Relaxed structures from a DFT study of Y in place of Hf at the 180° domain wall on (100) in polar orthorhombic (Pca21) HfO2

They can include metastable forms and reference structures, such as a clean host or a free molecule. Learned potentials proposed many of the starting structures, and made any amorphous part.

The defect with the wall at one place (Hf63O128Y, charge -1), relaxed in r2SCAN+rVV10:
192
Lattice="5.0433 5.0175 0 -5.0433 5.0175 0 0.0001 -0.3324 41.897" pbc="T T T"
O -1.281 3.879 0.118
O 3.763 3.879 0.118
O -3.841 6.073 0.493
O 1.202 6.073 0.493
Hf -0.198 2.42 1.143
Hf -0.198 7.438 1.143
Hf -2.681 4.744 1.475
Hf 2.362 4.744 1.475
O -1.021 5.834 2.093
O 4.023 5.834 2.093
O 1.082 3.394 2.495
O 1.082 8.411 2.495
O -1.442 3.415 2.723
O -1.442 8.433 2.723
O -3.464 5.781 3.193
O 1.579 5.781 3.193
Hf -0.197 4.788 3.763
Hf -0.197 9.805 3.763
Hf 2.337 2.424 4.095
Hf 2.337 7.441 4.095
O -0.9 1.451 4.646
O -0.9 6.468 4.646
O 1.082 3.809 5.126
O 1.082 8.826 5.126
O -1.443 3.813 5.322
O 3.6 3.813 5.322
O -3.412 6.474 5.835
O 1.632 6.474 5.835
Hf -0.182 2.461 6.383
Hf -0.182 7.479 6.383
Hf -2.697 4.79 6.716
Hf 2.346 4.79 6.716
O -0.875 5.777 7.231
O 4.168 5.778 7.231
O 1.089 3.43 7.755
O 1.089 8.448 7.755
O -1.432 3.431 7.93
O -1.431 8.449 7.93
O -3.387 5.788 8.455
O 1.656 5.787 8.455
Hf -0.175 4.808 8.998
Hf 4.868 4.807 8.998
Hf 2.35 2.47 9.336
Hf 2.35 7.487 9.336
O -0.858 1.499 9.836
O -0.858 6.516 9.836
O -3.947 3.852 10.37
O 1.096 3.852 10.371
O -1.428 3.847 10.539
O 3.615 3.848 10.538
O -3.382 6.518 11.069
O 1.662 6.519 11.069
Hf -0.165 2.494 11.615
Hf -0.166 7.511 11.615
Hf -2.684 4.824 11.954
Hf 2.359 4.824 11.954
O -0.855 0.789 12.445
O -0.853 5.805 12.443
O 1.101 3.457 12.984
O 1.101 8.474 12.984
O -1.418 3.466 13.155
O -1.419 8.482 13.151
O -3.373 5.818 13.676
O 1.67 5.817 13.677
Hf -0.161 4.838 14.234
Hf 4.883 4.837 14.232
Hf 2.362 2.5 14.569
Hf 2.364 7.518 14.572
O -0.847 1.525 15.063
O -0.851 6.544 15.056
O -3.932 3.886 15.592
O 1.109 3.883 15.592
O -1.414 3.869 15.777
O 3.63 3.875 15.768
O 1.66 1.526 16.28
O 1.663 6.543 16.277
Hf -0.15 2.522 16.858
Hf -0.15 7.543 16.852
Hf -2.674 4.862 17.192
Hf 2.367 4.856 17.183
O -0.875 0.838 17.692
O -0.856 5.845 17.668
O 1.116 3.496 18.199
O 1.115 8.513 18.202
O -1.398 3.519 18.417
O 3.638 3.491 18.394
O -3.407 5.883 18.865
O 1.639 5.875 18.858
Hf -0.143 4.886 19.473
Hf 4.893 4.87 19.481
Hf -2.658 2.521 19.811
Hf 2.357 2.526 19.803
O -0.838 1.56 20.334
O -0.981 6.48 20.317
O -3.887 3.923 20.789
O 1.088 3.878 20.821
O 3.603 3.973 20.995
O -1.401 3.895 21.109
O 1.654 6.441 21.376
O 1.556 1.496 21.478
Hf -0.108 2.551 22.124
Y -0.08 7.523 22.154
Hf -2.679 4.908 22.419
Hf 2.394 4.882 22.395
O -1.337 1.266 23.089
O -1.391 6.205 23.226
O 1.258 3.513 23.447
O -3.721 3.566 23.549
O -1.208 3.682 23.71
O 3.765 3.746 23.756
O 1.247 5.996 24.017
O 1.175 1.011 24.06
Hf -2.358 2.292 24.707
Hf -2.39 7.3 24.712
Hf 0.107 4.656 25.011
Hf 0.126 9.639 25.042
O -1.57 5.7 25.715
O 3.49 5.712 25.692
O 1.381 3.302 26.075
O 1.398 8.285 26.11
O -1.124 3.296 26.319
O -1.13 8.306 26.337
O -4.141 5.666 26.796
O 0.895 5.674 26.777
Hf -2.366 4.662 27.334
Hf 2.668 4.673 27.318
Hf 0.142 2.313 27.649
Hf 0.144 7.33 27.663
O 3.384 6.345 28.248
O -1.653 6.337 28.262
O -3.646 3.687 28.736
O 1.398 3.685 28.717
O -1.117 3.694 28.924
O 3.922 3.7 28.928
O 0.852 1.342 29.44
O 0.861 6.352 29.439
Hf -2.373 2.333 29.948
Hf -2.376 7.352 29.944
Hf -4.897 4.666 30.28
Hf 0.146 4.666 30.279
O -1.667 5.665 30.843
O 3.375 5.665 30.843
O 1.407 3.317 31.352
O 1.408 8.331 31.356
O -1.116 3.308 31.535
O -1.116 8.326 31.536
O 0.848 0.649 32.061
O 0.846 5.666 32.06
Hf -2.368 4.691 32.563
Hf 2.675 4.692 32.563
Hf 0.156 2.352 32.9
Hf 0.156 7.37 32.9
O -1.67 6.387 33.452
O 3.373 6.387 33.451
O -3.631 3.727 33.969
O 1.412 3.726 33.968
O -1.108 3.729 34.149
O 3.935 3.73 34.149
O 0.859 1.381 34.67
O 0.86 6.398 34.67
Hf -2.365 2.369 35.183
Hf -2.365 7.386 35.183
Hf -4.88 4.698 35.516
Hf 0.163 4.699 35.516
O -1.648 5.704 36.069
O 3.395 5.705 36.069
O -3.619 3.348 36.579
O 1.425 3.348 36.579
O -1.101 3.351 36.777
O -1.101 8.368 36.777
O 0.882 0.692 37.257
O 0.882 5.709 37.257
Hf -2.356 4.736 37.804
Hf 2.687 4.736 37.804
Hf 0.178 2.372 38.136
Hf 0.178 7.39 38.136
O -1.597 1.378 38.71
O -1.597 6.396 38.711
O -3.62 3.744 39.179
O 1.424 3.744 39.179
O -1.101 3.766 39.407
O 3.942 3.766 39.407
O 1.002 1.326 39.81
O 1.002 6.343 39.81
Hf -2.38 2.415 40.425
Hf 2.663 2.415 40.425
Hf -4.863 4.739 40.756
Hf 0.18 4.739 40.756
O -1.221 1.086 41.411
O -1.221 6.104 41.411
O 1.262 3.281 41.784
O 1.262 8.298 41.784

The defect with the wall at one place (Hf63O128Y, charge -1), relaxed in r2SCAN+rVV10:
192
Lattice="5.0433 5.0175 0 -5.0433 5.0175 0 0.0001 -0.3324 41.897" pbc="T T T"
O -1.276 3.875 0.117
O 3.767 3.875 0.117
O -3.836 6.061 0.507
O 1.207 6.061 0.507
Hf -0.214 2.391 1.142
Hf -0.214 7.408 1.142
Hf -2.693 4.704 1.481
Hf 2.35 4.704 1.481
O -1.025 5.79 2.092
O 4.018 5.79 2.092
O 1.075 3.336 2.498
O 1.075 8.353 2.499
O -1.457 3.362 2.72
O -1.457 8.38 2.72
O -3.475 5.712 3.202
O 1.568 5.712 3.202
Hf -0.205 4.715 3.764
Hf -0.205 9.732 3.764
Hf 2.327 2.353 4.097
Hf 2.327 7.371 4.097
O -0.916 1.369 4.645
O -0.916 6.387 4.645
O 1.065 3.719 5.13
O 1.065 8.737 5.129
O -1.455 3.723 5.321
O 3.588 3.723 5.321
O -3.421 6.379 5.835
O 1.622 6.379 5.835
Hf -0.201 2.351 6.384
Hf -0.201 7.368 6.383
Hf -2.717 4.685 6.716
Hf 2.326 4.685 6.716
O -0.888 5.659 7.229
O 4.155 5.659 7.23
O 1.073 3.306 7.755
O 1.073 8.323 7.755
O -1.454 3.306 7.927
O -1.454 8.324 7.926
O -3.411 5.656 8.455
O 1.633 5.655 8.455
Hf -0.193 4.663 8.997
Hf -0.193 9.68 8.996
Hf 2.332 2.332 9.335
Hf 2.332 7.349 9.336
O -0.882 1.349 9.831
O -0.882 6.366 9.831
O 1.071 3.694 10.372
O 1.071 8.711 10.371
O -1.448 3.69 10.536
O 3.595 3.691 10.535
O -3.399 6.353 11.066
O 1.645 6.353 11.066
Hf -0.192 2.313 11.612
Hf -0.192 7.33 11.612
Hf -2.711 4.649 11.951
Hf 2.332 4.649 11.951
O -0.872 5.616 12.438
O 4.169 5.618 12.44
O 1.076 3.264 12.983
O 1.077 8.281 12.982
O -1.449 3.27 13.146
O -1.449 8.287 13.143
O -3.4 5.615 13.677
O 1.642 5.614 13.679
Hf -0.187 4.622 14.23
Hf -0.186 9.638 14.228
Hf 2.337 2.295 14.566
Hf 2.339 7.31 14.569
O -0.871 1.31 15.05
O -0.875 6.331 15.043
O 1.076 3.657 15.596
O 1.078 8.675 15.594
O -1.442 3.644 15.763
O 3.6 3.653 15.756
O -3.397 6.313 16.281
O 1.652 6.313 16.284
Hf -0.184 2.272 16.846
Hf -0.185 7.291 16.842
Hf -2.704 4.618 17.186
Hf 2.336 4.612 17.184
O -0.857 5.568 17.64
O 4.16 5.585 17.669
O 1.086 3.226 18.203
O 1.085 8.244 18.201
O -1.438 3.241 18.387
O -1.442 8.236 18.361
O -3.407 5.595 18.882
O 1.636 5.585 18.899
Hf -0.178 4.581 19.461
Hf -0.178 9.589 19.462
Hf 2.338 2.26 19.797
Hf 2.367 7.272 19.802
O -0.946 6.227 20.249
O -0.804 1.297 20.273
O 1.06 3.611 20.843
O 1.119 8.659 20.795
O 3.566 3.675 20.953
O -1.437 3.593 21.062
O 1.785 6.237 21.482
O -3.393 6.28 21.534
Hf -0.178 2.212 22.086
Y -0.157 7.198 22.125
Hf -2.733 4.582 22.421
Hf 2.361 4.567 22.407
O 4.148 5.531 22.956
O -1.035 5.469 23.071
O 1.079 3.232 23.45
O 1.132 8.305 23.544
O -1.413 3.079 23.71
O -1.47 8.263 23.766
O -3.579 5.694 24.11
O 1.437 5.676 24.063
Hf -0.184 4.508 24.687
Hf -0.149 9.581 24.722
Hf 2.331 2.225 25.044
Hf 2.292 7.238 25.039
O -1.327 5.859 25.732
O 3.686 5.856 25.704
O -3.801 3.686 26.117
O 1.249 3.677 26.087
O -1.259 3.397 26.323
O -1.249 8.422 26.354
O 1.293 1.212 26.719
O 1.295 6.233 26.712
Hf -2.338 4.869 27.323
Hf 2.701 4.869 27.324
Hf 0.144 2.552 27.658
Hf 0.144 7.567 27.669
O -1.508 1.444 28.307
O -1.511 6.46 28.32
O -3.613 3.889 28.719
O 1.428 3.887 28.706
O -1.091 3.87 28.936
O 3.95 3.87 28.948
O 0.927 1.508 29.42
O 0.935 6.519 29.42
Hf -2.332 2.49 29.946
Hf 2.707 2.488 29.948
Hf -4.863 4.855 30.281
Hf 0.178 4.855 30.28
O -1.622 5.835 30.872
O 3.421 5.836 30.871
O -3.606 3.471 31.344
O 1.435 3.475 31.34
O -1.082 3.463 31.539
O -1.083 8.481 31.544
O 0.893 0.801 32.057
O 0.89 5.817 32.057
Hf -2.34 4.819 32.569
Hf 2.702 4.82 32.568
Hf 0.179 2.488 32.9
Hf 0.179 7.506 32.901
O -1.632 1.489 33.46
O -1.632 6.505 33.461
O -3.605 3.84 33.969
O 1.439 3.839 33.967
O -1.087 3.843 34.154
O 3.956 3.843 34.155
O 0.883 1.485 34.67
O 0.885 6.502 34.669
Hf -2.338 2.463 35.188
Hf 2.705 2.463 35.187
Hf -4.855 4.8 35.518
Hf 0.188 4.8 35.518
O -1.629 5.791 36.075
O 3.414 5.791 36.075
O -3.601 3.429 36.58
O 1.442 3.429 36.579
O -1.078 3.431 36.778
O -1.078 8.448 36.778
O 0.907 0.765 37.258
O 0.907 5.783 37.258
Hf -2.339 4.796 37.807
Hf 2.704 4.796 37.807
Hf 0.193 2.435 38.138
Hf 0.193 7.452 38.138
O -1.578 1.436 38.706
O -1.578 6.453 38.706
O -3.599 3.786 39.184
O 1.444 3.786 39.184
O -1.087 3.814 39.407
O 3.956 3.814 39.407
O 1.013 1.358 39.813
O 1.013 6.375 39.813
Hf -2.362 2.445 40.422
Hf 2.681 2.444 40.422
Hf -4.842 4.759 40.761
Hf 0.201 4.759 40.761
O -1.219 1.088 41.399
O -1.219 6.106 41.399
O 1.263 3.274 41.788
O 1.263 8.291 41.788

The defect with the wall at one place (Hf63O128Y, charge -1), relaxed in r2SCAN+rVV10:
192
Lattice="5.0433 5.0175 0 -5.0433 5.0175 0 0.0001 -0.3324 41.897" pbc="T T T"
O -1.283 3.88 0.12
O 3.761 3.88 0.12
O -3.843 6.076 0.493
O 1.2 6.076 0.493
Hf -0.2 2.423 1.146
Hf -0.2 7.441 1.146
Hf -2.684 4.748 1.475
Hf 2.359 4.748 1.475
O -1.025 5.839 2.093
O 4.018 5.839 2.093
O 1.078 3.401 2.496
O 1.078 8.418 2.496
O -1.447 3.421 2.724
O -1.447 8.438 2.724
O -3.47 5.788 3.192
O 1.573 5.788 3.192
Hf -0.204 4.796 3.763
Hf 4.839 4.796 3.763
Hf 2.329 2.432 4.095
Hf 2.329 7.45 4.095
O -0.908 1.46 4.645
O -0.909 6.478 4.645
O 1.073 3.819 5.126
O 1.073 8.836 5.126
O -1.454 3.823 5.32
O 3.59 3.823 5.32
O -3.423 6.485 5.834
O 1.62 6.485 5.834
Hf -0.194 2.472 6.382
Hf -0.194 7.49 6.382
Hf -2.709 4.801 6.715
Hf 2.334 4.801 6.715
O -0.889 5.789 7.228
O 4.154 5.79 7.228
O 1.075 3.443 7.754
O 1.075 8.461 7.754
O -1.446 3.444 7.928
O -1.446 8.461 7.927
O -3.402 5.801 8.453
O 1.642 5.801 8.453
Hf -0.191 4.824 8.996
Hf 4.852 4.823 8.996
Hf 2.333 2.485 9.335
Hf 2.333 7.503 9.335
O -0.874 1.516 9.832
O -0.874 6.534 9.832
O -3.966 3.869 10.369
O 1.078 3.869 10.37
O -1.448 3.865 10.534
O 3.595 3.866 10.533
O -3.4 6.537 11.067
O 1.643 6.537 11.067
Hf -0.186 2.512 11.612
Hf -0.185 7.53 11.612
Hf -2.704 4.841 11.951
Hf 2.338 4.841 11.951
O -0.873 0.805 12.438
O -0.871 5.821 12.436
O 1.078 3.477 12.984
O 1.078 8.494 12.983
O -1.441 3.483 13.146
O 3.601 3.482 13.143
O -3.39 5.837 13.675
O 1.653 5.835 13.678
Hf -0.186 4.86 14.229
Hf 4.858 4.859 14.227
Hf 2.338 2.526 14.565
Hf 2.34 7.54 14.568
O -0.862 1.555 15.05
O -0.866 6.576 15.043
O -3.96 3.909 15.593
O 1.082 3.909 15.595
O -1.443 3.897 15.758
O 3.599 3.905 15.753
O 1.647 1.557 16.283
O 1.653 6.575 16.288
Hf -0.177 2.549 16.846
Hf -0.179 7.568 16.843
Hf -2.697 4.886 17.185
Hf 2.343 4.88 17.186
O -0.852 5.845 17.634
O -0.877 0.846 17.664
O 1.086 3.516 18.209
O 1.085 8.534 18.206
O -1.433 3.528 18.38
O 3.607 3.507 18.358
O -3.389 5.892 18.884
O 1.653 5.88 18.905
Hf -0.179 4.896 19.456
Hf 4.869 4.889 19.458
Hf -2.674 2.563 19.803
Hf 2.341 2.565 19.8
O -0.923 6.562 20.233
O -0.785 1.627 20.266
O 1.07 3.95 20.849
O -3.912 3.981 20.798
O 3.566 4.017 20.939
O -1.433 3.93 21.034
O 1.799 6.592 21.51
O 1.674 1.613 21.56
Hf -0.173 2.582 22.077
Y -0.162 7.579 22.111
Hf -2.71 4.909 22.425
Hf 2.366 4.904 22.406
O -0.847 0.872 22.937
O -0.965 5.807 23.01
O 1.07 3.576 23.471
O 1.12 8.654 23.56
O -1.431 3.478 23.68
O 3.565 3.636 23.752
O 1.57 5.968 24.125
O -3.444 5.979 24.168
Hf -0.203 4.932 24.684
Hf 4.871 4.973 24.715
Hf -2.743 2.598 25.037
Hf 2.327 2.606 25.045
O -0.964 1.591 25.641
O -0.941 6.614 25.631
O -3.972 3.972 26.124
O 1.08 3.963 26.095
O -1.448 3.993 26.318
O 3.606 3.983 26.36
O 1.492 1.547 26.747
O 1.5 6.561 26.738
Hf -0.17 2.635 27.318
Hf -0.166 7.644 27.33
Hf -2.728 4.957 27.66
Hf 2.323 4.958 27.658
O -1.316 1.308 28.347
O -1.322 6.322 28.347
O 1.236 3.502 28.706
O 1.239 8.515 28.715
O -1.262 3.773 28.938
O 3.781 3.769 28.955
O -3.737 5.955 29.329
O 1.307 5.959 29.327
Hf -2.343 2.311 29.943
Hf -2.346 7.326 29.946
Hf 0.137 4.633 30.273
Hf 0.137 9.648 30.278
O -1.51 5.738 30.93
O 3.533 5.739 30.931
O 1.421 3.292 31.317
O 1.423 8.308 31.322
O -1.098 3.312 31.551
O -1.099 8.329 31.558
O -4.112 5.677 32.025
O 0.929 5.675 32.024
Hf -2.341 4.689 32.565
Hf 2.701 4.691 32.565
Hf 0.171 2.321 32.894
Hf 0.172 7.338 32.895
O -1.624 6.356 33.487
O 3.419 6.358 33.486
O -3.617 3.704 33.949
O 1.425 3.703 33.947
O -1.093 3.711 34.157
O 3.95 3.711 34.16
O 0.892 1.355 34.658
O 0.893 6.372 34.658
Hf -2.35 2.36 35.189
Hf -2.351 7.377 35.189
Hf -4.871 4.689 35.514
Hf 0.172 4.689 35.514
O -1.626 5.701 36.082
O 3.417 5.702 36.082
O -3.613 3.344 36.573
O 1.43 3.344 36.572
O -1.095 3.345 36.783
O -1.095 8.362 36.784
O 0.897 0.691 37.253
O 0.896 5.708 37.253
Hf -2.348 4.732 37.809
Hf 2.695 4.732 37.808
Hf 0.183 2.364 38.137
Hf 0.183 7.382 38.137
O -1.589 1.372 38.717
O -1.589 6.389 38.717
O -3.618 3.738 39.176
O 1.425 3.738 39.176
O -1.099 3.761 39.41
O 3.944 3.761 39.41
O 1.007 1.32 39.81
O 1.008 6.337 39.81
Hf -2.38 2.414 40.427
Hf 2.664 2.414 40.428
Hf -4.864 4.739 40.756
Hf 0.179 4.739 40.756
O -1.22 1.087 41.413
O -1.22 6.104 41.413
O 1.261 3.282 41.784
O 1.261 8.3 41.784
